Relaxed structures from a DFT study of Cl at the coincidence interface of Rh(111) with Ta-terminated WC-type TaN(0001)

They can include metastable forms and reference structures, such as a clean host or a free molecule. Learned potentials proposed many of the starting structures, and made any amorphous part.

A slab (ClN39Rh96Ta52, net moment 2.5 μB), relaxed in r2SCAN with the first 42 atoms held:
188
Lattice="10.7495 0 0 -5.3747 9.3093 0 0 0 34.85" pbc="T T F"
N 0.803 2.876 13.643
N 3.677 3.555 13.647
N -1.272 5.027 13.647
N 1.627 5.719 13.626
N 4.501 6.427 13.643
N -0.423 7.855 13.643
N 2.477 8.576 13.647
N 10.725 0.002 13.669
N 2.876 0.699 13.669
N 5.783 1.403 13.678
N 8.663 2.167 13.678
N 6.561 4.279 13.678
N -3.345 7.148 13.669
Ta 4.581 0.181 15.133
Ta 7.5 0.917 15.143
Ta -0.427 1.738 15.133
Ta 2.408 2.373 15.134
Ta 5.281 3.034 15.143
Ta 8.224 3.897 15.143
Ta 0.376 4.587 15.11
Ta 3.234 5.202 15.11
Ta 6.103 5.931 15.133
Ta -1.661 6.716 15.134
Ta 1.272 7.369 15.11
Ta 4.135 8.069 15.134
Ta -3.747 8.822 15.115
Rh 1.627 5.719 17.247
Rh 1.612 1.021 17.314
Rh 0.365 3.272 17.317
Rh 3.107 3.513 17.302
Rh -1.023 5.542 17.302
Rh 4.377 5.85 17.317
Rh 0.139 8.036 17.317
Rh -2.434 8.082 17.314
Rh 2.798 8.104 17.302
Rh 5.704 8.055 17.314
Rh 9.627 0.943 17.37
Rh 4.24 1.18 17.37
Rh 7.139 5.726 17.37
Rh 6.875 1.106 17.512
Rh 8.373 3.261 17.512
Rh 5.757 3.482 17.512
Cl 6.59 4.286 4.713
Ta 4.519 0.233 6.511
Ta 7.429 0.911 6.51
Ta -0.44 1.662 6.509
Ta 2.455 2.375 6.508
Ta 5.296 3.04 6.496
Ta 8.314 3.79 6.496
Ta 0.384 4.521 6.507
Ta 3.245 5.247 6.506
Ta 6.156 6.03 6.495
Ta -1.658 6.703 6.508
Ta 1.213 7.391 6.5
Ta 4.113 8.107 6.509
Ta -3.749 8.823 6.509
N 6.588 4.287 7.921
N 2.867 0.706 7.975
N 5.756 1.415 7.969
N 8.664 2.137 7.969
N 0.801 2.854 7.973
N 3.688 3.563 7.966
N -1.259 5.002 7.966
N 1.633 5.719 7.968
N 4.519 6.445 7.965
N -3.337 7.16 7.968
N -0.444 7.862 7.971
N 2.452 8.591 7.971
N 5.349 9.301 7.975
Ta 4.52 0.227 9.375
Ta 7.415 0.95 9.371
Ta -0.438 1.664 9.375
Ta 2.455 2.374 9.372
Ta 5.35 3.093 9.362
Ta 8.239 3.811 9.362
Ta 0.388 4.525 9.368
Ta 3.286 5.24 9.363
Ta 6.174 5.956 9.361
Ta -1.684 6.671 9.368
Ta 1.215 7.391 9.366
Ta 4.109 8.11 9.372
Ta -3.749 8.823 9.375
N 2.87 0.704 10.813
N 5.765 1.423 10.812
N 8.654 2.145 10.812
N 0.801 2.855 10.807
N 3.698 3.566 10.804
N 6.585 4.285 10.802
N -1.274 5.004 10.804
N 1.629 5.719 10.796
N 4.523 6.435 10.803
N -3.338 7.149 10.81
N -0.441 7.866 10.804
N 2.457 8.589 10.805
N 5.349 9.303 10.813
Ta 2.456 2.373 12.248
Ta 0.384 4.53 12.236
Ta 3.28 5.237 12.236
Ta 6.167 5.955 12.248
Ta -1.685 6.674 12.246
Ta 1.219 7.391 12.236
Ta 4.111 8.11 12.247
Ta 4.528 0.224 12.251
Ta 7.422 0.949 12.256
Ta -0.439 1.67 12.252
Ta 5.348 3.086 12.253
Ta 8.236 3.815 12.253
Ta -3.748 8.822 12.252
Rh 0.276 0.277 19.592
Rh 2.965 0.301 19.591
Rh 5.603 0.266 19.64
Rh 8.29 0.278 19.634
Rh -1.011 2.58 19.64
Rh 1.668 2.636 19.6
Rh 4.334 2.671 19.633
Rh -2.365 4.9 19.634
Rh 0.314 4.92 19.602
Rh 2.976 4.981 19.601
Rh 5.667 5.004 19.641
Rh -1.062 7.225 19.601
Rh -3.732 7.27 19.592
Rh 1.592 7.256 19.601
Rh 4.277 7.296 19.6
Rh 7.003 2.616 19.703
Rh 0.303 1.826 21.802
Rh 2.978 1.843 21.803
Rh 5.647 1.842 21.83
Rh 8.35 1.829 21.83
Rh -1.042 4.147 21.812
Rh 1.644 4.164 21.799
Rh 4.324 4.192 21.812
Rh 7.01 4.176 21.83
Rh -2.404 6.487 21.803
Rh 0.274 6.483 21.799
Rh 2.966 6.509 21.799
Rh 5.661 6.518 21.802
Rh -3.747 8.822 21.792
Rh -1.081 8.813 21.802
Rh 1.601 8.817 21.812
Rh 4.308 8.825 21.803
Rh 1.633 1.063 24.012
Rh 4.312 1.057 24.011
Rh 7.002 1.06 24.013
Rh 9.7 1.063 24.01
Rh 0.294 3.391 24.007
Rh 2.975 3.393 24.005
Rh 5.658 3.395 24.013
Rh 8.353 3.391 24.013
Rh -1.057 5.716 24.005
Rh 1.629 5.719 23.997
Rh 4.313 5.726 24.007
Rh 7.001 5.726 24.011
Rh -2.404 8.043 24.012
Rh 0.281 8.039 24.007
Rh 2.97 8.047 24.005
Rh 5.66 8.05 24.012
Rh 0.285 0.289 26.194
Rh 2.97 0.286 26.194
Rh 5.657 0.287 26.188
Rh 8.347 0.288 26.187
Rh -1.058 2.615 26.187
Rh 1.63 2.614 26.19
Rh 4.314 2.614 26.187
Rh 7.002 2.616 26.187
Rh -2.405 4.945 26.187
Rh 0.284 4.942 26.187
Rh 2.971 4.944 26.186
Rh 5.657 4.945 26.188
Rh -3.749 7.271 26.194
Rh -1.063 7.268 26.19
Rh 1.626 7.269 26.187
Rh 4.314 7.273 26.189
Rh 0.289 1.842 28.345
Rh 2.978 1.839 28.346
Rh 5.663 1.838 28.342
Rh 8.351 1.84 28.342
Rh -1.056 4.166 28.341
Rh 1.634 4.167 28.34
Rh 4.319 4.167 28.341
Rh 7.005 4.167 28.341
Rh -2.402 6.493 28.345
Rh 0.287 6.493 28.34
Rh 2.974 6.495 28.34
Rh 5.66 6.495 28.345
Rh -3.744 8.822 28.349
Rh -1.055 8.819 28.345
Rh 1.631 8.821 28.341
Rh 4.318 8.824 28.346

A slab (ClN39Rh96Ta52, net moment 6 μB), relaxed in r2SCAN with the first 42 atoms held:
188
Lattice="10.7495 0 0 -5.3747 9.3093 0 0 0 34.85" pbc="T T F"
N 0.803 2.876 13.643
N 3.677 3.555 13.647
N -1.272 5.027 13.647
N 1.627 5.719 13.626
N 4.501 6.427 13.643
N -0.423 7.855 13.643
N 2.477 8.576 13.647
N 10.725 0.002 13.669
N 2.876 0.699 13.669
N 5.783 1.403 13.678
N 8.663 2.167 13.678
N 6.561 4.279 13.678
N -3.345 7.148 13.669
Ta 4.581 0.181 15.133
Ta 7.5 0.917 15.143
Ta -0.427 1.738 15.133
Ta 2.408 2.373 15.134
Ta 5.281 3.034 15.143
Ta 8.224 3.897 15.143
Ta 0.376 4.587 15.11
Ta 3.234 5.202 15.11
Ta 6.103 5.931 15.133
Ta -1.661 6.716 15.134
Ta 1.272 7.369 15.11
Ta 4.135 8.069 15.134
Ta -3.747 8.822 15.115
Rh 1.627 5.719 17.247
Rh 1.612 1.021 17.314
Rh 0.365 3.272 17.317
Rh 3.107 3.513 17.302
Rh -1.023 5.542 17.302
Rh 4.377 5.85 17.317
Rh 0.139 8.036 17.317
Rh -2.434 8.082 17.314
Rh 2.798 8.104 17.302
Rh 5.704 8.055 17.314
Rh 9.627 0.943 17.37
Rh 4.24 1.18 17.37
Rh 7.139 5.726 17.37
Rh 6.875 1.106 17.512
Rh 8.373 3.261 17.512
Rh 5.757 3.482 17.512
Cl 7.004 2.612 4.583
Ta 4.492 0.198 6.515
Ta 7.416 0.941 6.479
Ta -0.399 1.652 6.515
Ta 2.471 2.378 6.511
Ta 5.346 3.096 6.48
Ta 8.243 3.812 6.479
Ta 0.379 4.519 6.5
Ta 3.29 5.238 6.5
Ta 6.162 5.998 6.515
Ta -1.689 6.659 6.511
Ta 1.212 7.399 6.5
Ta 4.099 8.121 6.511
Ta -3.748 8.822 6.513
N 2.869 0.704 7.977
N 5.762 1.421 7.959
N 8.657 2.14 7.959
N 0.806 2.854 7.971
N 3.695 3.572 7.962
N 6.586 4.288 7.96
N -1.267 5.002 7.962
N 1.627 5.719 7.958
N 4.519 6.44 7.971
N -3.337 7.152 7.977
N -0.443 7.863 7.971
N 2.453 8.584 7.962
N 5.35 9.303 7.977
Ta 4.524 0.229 9.373
Ta 7.416 0.947 9.362
Ta -0.441 1.664 9.373
Ta 2.456 2.376 9.371
Ta 5.349 3.092 9.362
Ta 8.241 3.81 9.362
Ta 0.387 4.526 9.363
Ta 3.281 5.242 9.363
Ta 6.173 5.956 9.373
Ta -1.682 6.673 9.371
Ta 1.213 7.39 9.363
Ta 4.108 8.108 9.371
Ta -3.748 8.822 9.378
N 2.87 0.705 10.814
N 5.767 1.422 10.808
N 8.654 2.143 10.808
N 0.801 2.856 10.806
N 3.699 3.566 10.804
N 6.586 4.283 10.808
N -1.274 5.002 10.804
N 1.627 5.719 10.795
N 4.519 6.436 10.806
N -3.337 7.15 10.814
N -0.439 7.866 10.806
N 2.456 8.59 10.804
N 5.348 9.302 10.814
Ta 2.456 2.374 12.247
Ta 0.384 4.53 12.235
Ta 3.279 5.237 12.236
Ta -1.685 6.674 12.247
Ta 1.219 7.391 12.235
Ta 4.11 8.11 12.247
Ta 4.529 0.224 12.25
Ta 7.423 0.949 12.253
Ta -0.439 1.67 12.25
Ta 5.348 3.086 12.253
Ta 8.236 3.814 12.253
Ta 6.167 5.954 12.251
Ta -3.748 8.822 12.253
Rh 0.277 0.277 19.592
Rh 2.966 0.302 19.591
Rh 5.604 0.266 19.641
Rh 8.291 0.278 19.634
Rh -1.01 2.58 19.64
Rh 1.669 2.636 19.6
Rh 4.334 2.671 19.634
Rh -2.364 4.901 19.634
Rh 0.315 4.92 19.601
Rh 2.977 4.982 19.601
Rh 5.668 5.005 19.64
Rh -1.061 7.226 19.601
Rh -3.731 7.27 19.592
Rh 1.593 7.257 19.601
Rh 4.278 7.297 19.6
Rh 7.003 2.617 19.703
Rh 0.304 1.827 21.802
Rh 2.98 1.844 21.803
Rh 5.649 1.843 21.83
Rh 8.351 1.83 21.829
Rh -1.04 4.148 21.812
Rh 1.645 4.165 21.799
Rh 4.326 4.193 21.812
Rh 7.012 4.177 21.83
Rh -2.402 6.488 21.803
Rh 0.275 6.484 21.799
Rh 2.967 6.51 21.799
Rh 5.663 6.519 21.802
Rh -3.746 8.823 21.792
Rh -1.08 8.814 21.803
Rh 1.603 8.818 21.812
Rh 4.31 8.826 21.802
Rh 1.635 1.064 24.012
Rh 4.314 1.058 24.011
Rh 7.004 1.061 24.013
Rh 9.702 1.064 24.01
Rh 0.296 3.392 24.007
Rh 2.977 3.394 24.005
Rh 5.66 3.397 24.013
Rh 8.355 3.393 24.013
Rh -1.055 5.718 24.005
Rh 1.631 5.72 23.997
Rh 4.315 5.727 24.007
Rh 7.003 5.728 24.011
Rh -2.402 8.045 24.012
Rh 0.283 8.041 24.007
Rh 2.972 8.048 24.005
Rh 5.662 8.051 24.012
Rh 0.288 0.29 26.194
Rh 2.973 0.288 26.194
Rh 5.66 0.288 26.188
Rh 8.35 0.29 26.187
Rh -1.056 2.617 26.187
Rh 1.633 2.616 26.19
Rh 4.316 2.616 26.187
Rh 7.004 2.617 26.187
Rh -2.403 4.946 26.187
Rh 0.287 4.944 26.187
Rh 2.973 4.945 26.186
Rh 5.659 4.946 26.188
Rh -3.747 7.273 26.194
Rh -1.061 7.27 26.19
Rh 1.628 7.271 26.187
Rh 4.316 7.275 26.189
Rh 0.292 1.843 28.344
Rh 2.98 1.84 28.346
Rh 5.666 1.84 28.342
Rh 8.353 1.842 28.342
Rh -1.053 4.168 28.341
Rh 1.636 4.169 28.34
Rh 4.322 4.169 28.341
Rh 7.007 4.169 28.342
Rh -2.399 6.495 28.345
Rh 0.29 6.494 28.34
Rh 2.977 6.497 28.34
Rh 5.663 6.496 28.345
Rh -3.741 8.824 28.349
Rh -1.053 8.821 28.345
Rh 1.633 8.823 28.341
Rh 4.32 8.826 28.345

A slab (ClN39Rh95Ta52, net moment 3.3 μB), relaxed in r2SCAN with the first 42 atoms held:
187
Lattice="10.7495 0 0 -5.3747 9.3093 0 0 0 34.85" pbc="T T F"
N 0.803 2.876 13.643
N 3.677 3.555 13.647
N -1.272 5.027 13.647
N 1.627 5.719 13.626
N 4.501 6.427 13.643
N -0.423 7.855 13.643
N 2.477 8.576 13.647
N 10.725 0.002 13.669
N 2.876 0.699 13.669
N 5.783 1.403 13.678
N 8.663 2.167 13.678
N 6.561 4.279 13.678
N -3.345 7.148 13.669
Ta 4.581 0.181 15.133
Ta 7.5 0.917 15.143
Ta -0.427 1.738 15.133
Ta 2.408 2.373 15.134
Ta 5.281 3.034 15.143
Ta 8.224 3.897 15.143
Ta 0.376 4.587 15.11
Ta 3.234 5.202 15.11
Ta 6.103 5.931 15.133
Ta -1.661 6.716 15.134
Ta 1.272 7.369 15.11
Ta 4.135 8.069 15.134
Ta -3.747 8.822 15.115
Rh 1.627 5.719 17.247
Rh 1.612 1.021 17.314
Rh 0.365 3.272 17.317
Rh 3.107 3.513 17.302
Rh -1.023 5.542 17.302
Rh 4.377 5.85 17.317
Rh 0.139 8.036 17.317
Rh -2.434 8.082 17.314
Rh 2.798 8.104 17.302
Rh 5.704 8.055 17.314
Rh 9.627 0.943 17.37
Rh 4.24 1.18 17.37
Rh 7.139 5.726 17.37
Rh 6.875 1.106 17.512
Rh 8.373 3.261 17.512
Rh 5.757 3.482 17.512
Ta 4.521 0.229 6.504
Ta 7.415 0.946 6.505
Ta -0.44 1.661 6.504
Ta 2.454 2.377 6.503
Ta 5.349 3.093 6.505
Ta 8.241 3.809 6.505
Ta 0.386 4.525 6.5
Ta 3.281 5.241 6.5
Ta 6.175 5.957 6.504
Ta -1.681 6.674 6.503
Ta 1.214 7.391 6.5
Ta 4.108 8.107 6.503
Ta -3.748 8.822 6.505
N 2.868 0.705 7.97
N 5.762 1.422 7.971
N 8.656 2.139 7.971
N 0.8 2.854 7.968
N 3.695 3.569 7.968
N 6.588 4.287 7.971
N -1.269 5.003 7.968
N 1.627 5.719 7.964
N 4.522 6.436 7.968
N -3.335 7.152 7.97
N -0.441 7.868 7.968
N 2.455 8.585 7.968
N 5.349 9.301 7.97
Ta 4.522 0.228 9.37
Ta 7.417 0.946 9.371
Ta -0.44 1.663 9.37
Ta 2.455 2.376 9.367
Ta 5.348 3.092 9.371
Ta 8.241 3.81 9.371
Ta 0.386 4.526 9.363
Ta 3.281 5.241 9.363
Ta 6.174 5.958 9.37
Ta -1.682 6.674 9.367
Ta 1.215 7.391 9.363
Ta 4.109 8.107 9.367
Ta -3.748 8.822 9.37
N 2.87 0.704 10.811
N 5.765 1.421 10.812
N 8.655 2.143 10.812
N 0.8 2.855 10.804
N 3.696 3.566 10.805
N 6.585 4.285 10.812
N -1.272 5.005 10.805
N 1.627 5.719 10.796
N 4.521 6.435 10.804
N -3.337 7.151 10.811
N -0.44 7.867 10.804
N 2.458 8.588 10.805
N 5.349 9.303 10.81
Ta 2.456 2.373 12.246
Ta 0.384 4.53 12.235
Ta 3.279 5.237 12.235
Ta -1.685 6.675 12.246
Ta 1.219 7.391 12.235
Ta 4.111 8.11 12.246
Ta 4.528 0.224 12.25
Ta 7.423 0.948 12.256
Ta -0.439 1.67 12.25
Ta 5.347 3.086 12.256
Ta 8.236 3.815 12.256
Ta 6.167 5.955 12.25
Ta -3.748 8.822 12.251
Rh 0.278 0.277 19.591
Rh 2.965 0.303 19.592
Rh 5.601 0.267 19.639
Rh 8.289 0.274 19.63
Rh -1.012 2.578 19.641
Rh 1.669 2.635 19.601
Rh 4.333 2.671 19.635
Rh -2.364 4.899 19.633
Rh 0.316 4.92 19.602
Rh 2.976 4.979 19.6
Rh 5.666 5.003 19.643
Rh -1.061 7.226 19.601
Rh -3.732 7.27 19.593
Rh 1.593 7.258 19.598
Rh 4.274 7.298 19.594
Rh 7.003 2.614 19.704
Rh 0.307 1.826 21.805
Rh 2.98 1.844 21.805
Rh 5.645 1.843 21.834
Rh 8.351 1.828 21.834
Rh -1.037 4.145 21.803
Rh 1.646 4.161 21.802
Rh 4.324 4.19 21.816
Rh 7.009 4.176 21.823
Rh -2.402 6.492 21.793
Rh 0.277 6.484 21.802
Rh 2.967 6.51 21.789
Rh 5.662 6.518 21.806
Rh -3.745 8.825 21.795
Rh -1.082 8.816 21.806
Rh 1.603 8.816 21.803
Rh 4.308 8.826 21.794
Rh 6.996 1.042 24.012
Rh 9.708 1.046 24.01
Rh 1.637 1.066 24.021
Rh 4.31 1.06 24.02
Rh 8.353 3.311 23.989
Rh 0.301 3.387 24.025
Rh 2.975 3.39 24.014
Rh 5.652 3.392 24.032
Rh 1.647 5.722 23.997
Rh 4.294 5.729 24.007
Rh -0.989 5.758 23.975
Rh 6.931 5.767 23.985
Rh 2.972 8.048 24.002
Rh -2.404 8.053 24.03
Rh 0.295 8.055 24.008
Rh 5.649 8.066 24.012
Cl -2.402 4.95 25.666
Rh 0.288 0.29 26.207
Rh 2.972 0.297 26.217
Rh 5.656 0.287 26.2
Rh 8.349 0.28 26.191
Rh -1.029 2.575 26.229
Rh 1.639 2.61 26.213
Rh 4.306 2.61 26.209
Rh 6.975 2.574 26.229
Rh 0.335 4.939 26.228
Rh 2.971 4.943 26.198
Rh 5.61 4.941 26.229
Rh -3.769 7.317 26.236
Rh -1.04 7.312 26.232
Rh 1.636 7.274 26.191
Rh 4.308 7.278 26.193
Rh -1.06 4.17 28.333
Rh 7.01 4.169 28.332
Rh -2.404 6.489 28.338
Rh 0.29 1.836 28.372
Rh 2.977 1.84 28.378
Rh 5.66 1.835 28.37
Rh 8.349 1.859 28.358
Rh 1.638 4.168 28.368
Rh 4.314 4.169 28.37
Rh 0.272 6.484 28.356
Rh 2.974 6.5 28.353
Rh 5.676 6.486 28.363
Rh -3.748 8.825 28.377
Rh -1.053 8.824 28.373
Rh 1.632 8.82 28.353
Rh 4.313 8.822 28.358

A slab (ClN39Rh96Ta52, net moment 3.3 μB), relaxed in r2SCAN with the first 42 atoms held:
188
Lattice="10.7495 0 0 -5.3747 9.3093 0 0 0 34.85" pbc="T T F"
N 0.803 2.876 13.643
N 3.677 3.555 13.647
N -1.272 5.027 13.647
N 1.627 5.719 13.626
N 4.501 6.427 13.643
N -0.423 7.855 13.643
N 2.477 8.576 13.647
N 10.725 0.002 13.669
N 2.876 0.699 13.669
N 5.783 1.403 13.678
N 8.663 2.167 13.678
N 6.561 4.279 13.678
N -3.345 7.148 13.669
Ta 4.581 0.181 15.133
Ta 7.5 0.917 15.143
Ta -0.427 1.738 15.133
Ta 2.408 2.373 15.134
Ta 5.281 3.034 15.143
Ta 8.224 3.897 15.143
Ta 0.376 4.587 15.11
Ta 3.234 5.202 15.11
Ta 6.103 5.931 15.133
Ta -1.661 6.716 15.134
Ta 1.272 7.369 15.11
Ta 4.135 8.069 15.134
Ta -3.747 8.822 15.115
Rh 1.627 5.719 17.247
Rh 1.612 1.021 17.314
Rh 0.365 3.272 17.317
Rh 3.107 3.513 17.302
Rh -1.023 5.542 17.302
Rh 4.377 5.85 17.317
Rh 0.139 8.036 17.317
Rh -2.434 8.082 17.314
Rh 2.798 8.104 17.302
Rh 5.704 8.055 17.314
Rh 9.627 0.943 17.37
Rh 4.24 1.18 17.37
Rh 7.139 5.726 17.37
Rh 6.875 1.106 17.512
Rh 8.373 3.261 17.512
Rh 5.757 3.482 17.512
Ta 4.521 0.229 6.504
Ta 7.415 0.946 6.505
Ta -0.441 1.661 6.504
Ta 2.454 2.377 6.503
Ta 5.349 3.093 6.505
Ta 8.241 3.809 6.505
Ta 0.386 4.525 6.5
Ta 3.281 5.241 6.5
Ta 6.175 5.957 6.504
Ta -1.681 6.674 6.503
Ta 1.213 7.391 6.5
Ta 4.108 8.107 6.503
Ta -3.748 8.822 6.505
N 2.868 0.705 7.97
N 5.762 1.422 7.971
N 8.656 2.139 7.971
N 0.8 2.854 7.968
N 3.695 3.569 7.968
N 6.588 4.287 7.971
N -1.269 5.003 7.968
N 1.627 5.719 7.964
N 4.522 6.436 7.968
N -3.335 7.152 7.97
N -0.441 7.868 7.968
N 2.455 8.585 7.968
N 5.349 9.301 7.97
Ta 4.522 0.228 9.37
Ta 7.417 0.946 9.371
Ta -0.44 1.663 9.37
Ta 2.455 2.376 9.367
Ta 5.348 3.092 9.371
Ta 8.241 3.81 9.371
Ta 0.386 4.526 9.363
Ta 3.281 5.241 9.363
Ta 6.174 5.958 9.37
Ta -1.682 6.674 9.367
Ta 1.215 7.391 9.363
Ta 4.109 8.107 9.367
Ta -3.748 8.822 9.37
N 2.87 0.704 10.811
N 5.765 1.421 10.812
N 8.655 2.143 10.812
N 0.8 2.855 10.804
N 3.696 3.566 10.805
N 6.585 4.285 10.812
N -1.272 5.005 10.805
N 1.627 5.719 10.796
N 4.521 6.435 10.804
N -3.337 7.151 10.811
N -0.44 7.867 10.804
N 2.458 8.588 10.805
N 5.349 9.303 10.81
Ta -0.439 1.67 12.25
Ta 2.456 2.373 12.246
Ta 0.384 4.53 12.235
Ta 3.279 5.237 12.235
Ta -1.685 6.675 12.246
Ta 1.219 7.391 12.235
Ta 4.111 8.11 12.246
Ta 4.528 0.224 12.25
Ta 7.423 0.948 12.256
Ta 5.347 3.086 12.256
Ta 8.236 3.815 12.256
Ta 6.167 5.955 12.25
Ta -3.748 8.822 12.251
Rh 0.276 0.277 19.591
Rh 2.966 0.302 19.59
Rh 5.604 0.265 19.64
Rh 8.291 0.28 19.635
Rh -1.011 2.58 19.64
Rh 1.669 2.636 19.599
Rh 4.334 2.671 19.633
Rh -2.364 4.9 19.634
Rh 0.314 4.919 19.602
Rh 2.976 4.983 19.601
Rh 5.668 5.003 19.641
Rh -1.062 7.225 19.6
Rh -3.732 7.27 19.591
Rh 1.594 7.256 19.602
Rh 4.276 7.296 19.6
Rh 7.004 2.617 19.704
Rh 0.302 1.827 21.803
Rh 2.979 1.843 21.801
Rh 5.65 1.843 21.832
Rh 8.351 1.831 21.832
Rh -1.042 4.147 21.815
Rh 1.641 4.161 21.799
Rh 4.328 4.189 21.812
Rh 7.013 4.176 21.832
Rh -2.402 6.487 21.805
Rh 0.27 6.482 21.799
Rh 2.966 6.509 21.786
Rh 5.667 6.517 21.802
Rh -3.746 8.823 21.791
Rh -1.081 8.814 21.801
Rh 1.6 8.822 21.813
Rh 4.311 8.83 21.803
Rh 1.634 1.063 24.01
Rh 4.313 1.058 24.008
Rh 7.005 1.056 24.017
Rh 9.699 1.059 24.014
Rh 0.299 3.396 24.01
Rh 2.977 3.396 24.003
Rh 5.656 3.401 24.017
Rh 8.354 3.392 24.012
Rh -1.052 5.718 24.009
Rh 1.638 5.723 23.986
Rh 4.307 5.731 23.996
Rh 6.997 5.728 24.015
Rh -2.403 8.044 24.01
Rh 0.284 8.039 24.006
Rh 2.971 8.04 23.993
Rh 5.659 8.049 24.01
Rh 0.287 0.291 26.189
Rh 2.972 0.287 26.188
Rh 5.659 0.288 26.183
Rh 8.349 0.309 26.217
Rh -1.058 2.618 26.183
Rh 1.632 2.615 26.185
Rh 4.317 2.614 26.182
Rh 7.007 2.618 26.185
Rh -2.403 4.943 26.184
Rh 0.269 4.933 26.217
Rh 2.973 4.946 26.177
Rh 5.677 4.935 26.219
Rh -3.747 7.272 26.189
Rh -1.062 7.269 26.185
Rh 1.628 7.269 26.177
Rh 4.315 7.274 26.18
Rh 0.323 1.824 28.335
Rh 2.979 1.841 28.341
Rh 5.634 1.821 28.333
Rh 1.649 4.169 28.337
Rh 4.307 4.172 28.336
Rh -2.4 6.531 28.336
Rh 0.297 6.504 28.337
Rh 2.976 6.496 28.332
Rh 5.653 6.507 28.34
Rh -3.742 8.823 28.344
Rh -1.052 8.82 28.341
Rh 1.627 8.808 28.336
Rh 4.325 8.812 28.342
Rh 8.353 1.793 28.378
Rh -1.011 4.191 28.376
Rh 6.964 4.194 28.38
Cl 8.346 3.393 30.212
